Crystal record: ZrTiTaVN2 (Pmm2)

This crystal was modelled from TiVN (P4/nmm; itself a constructed crystal) by replacing 50% of the V by Ta in an ordered pattern, then making a 1 + 1 superlattice of Ti and Zr (110) planes.

Structure relaxed by r2SCAN in the program VASP. Relaxed separately: PBEsol (VASP) and the machine-learned potential PET-OMat-S.

Computing times, on virtual CPUs of a shared Intel Xeon server
Method | k-points | One run
r2SCAN (VASP) | 8×8×5 | not given
r2SCAN (GPAW) | 8×8×5 | 14 min on 8 CPUs
PBEsol (VASP) | 8×8×5 | not given
LAK (VASP) | 8×8×5 | not given
HLE17 (VASP) | 8×8×5 | not given
PET-OMat-S | n/a | under 1 s on 1 CPU
PBEsol+DMFT (w2dynamics) | 8×8×6 | not given
One run is the wall time to compute the 12-atom cell from scratch, at fixed geometry with those k-points, plus any analysis of its bands, orbitals and charges, which differs between methods. DMFT's k-points and times are for primitive cells, which can have fewer atoms, and one run covers its bands and all the iterations of its loop.

The density of states is a broadened average over interpolated bands, and can be 20% or more from the value at the Fermi level itself.

The crystal is orthorhombic (Pmm2). Its primitive cell in JSON:
{"lattice_angstrom": [[0.0, 4.5361, 0.0], [0.0, 0.0, 4.5352], [7.4947, 0.0, 0.0]], "species": ["N", "N", "N", "N", "Zr", "Zr", "Ti", "Ti", "Ta", "Ta", "V", "V"], "fractional": [[0.75, 0.25, 0.1423], [0.25, 0.75, 0.1362], [0.25, 0.25, 0.8509], [0.75, 0.75, 0.8586], [0.75, 0.25, 0.8487], [0.25, 0.25, 0.1424], [0.25, 0.75, 0.8555], [0.75, 0.75, 0.1345], [0.75, 0.25, 0.4226], [0.25, 0.75, 0.4208], [0.25, 0.25, 0.5913], [0.75, 0.75, 0.5962]]}

At 0 K, PET-OMat-S finds no imaginary vibration in a supercell of 48 atoms.

Formation energy (eV/atom): r2SCAN gives −1.286, PBEsol gives −1.264, PET-OMat-S gives −1.152
Volume per atom (Å³): r2SCAN gives 12.85, PBEsol gives 12.58, PET-OMat-S gives 12.96
Bulk modulus (GPa): PET-OMat-S gives 204
Density of states within 0.4 eV of E_F (states/eV per atom): r2SCAN gives 0.47, PBEsol gives 0.51

It has no band gap in r2SCAN, and the states at the Fermi level are mainly V d and Ti d. Dynamical mean-field theory (PBEsol+DMFT in w2dynamics; U = 4.6 eV and J = 0.57 eV on Ti d; U = 5.8 eV and J = 0.64 eV on V d; a static U of 6 eV on N p) describes the paramagnet at 600 K. Such results depend on U and J, and some true Mott insulators stay metals. The paramagnet is a Fermi liquid. It has a mass enhancement of 1.2 and no large unscreened d moment.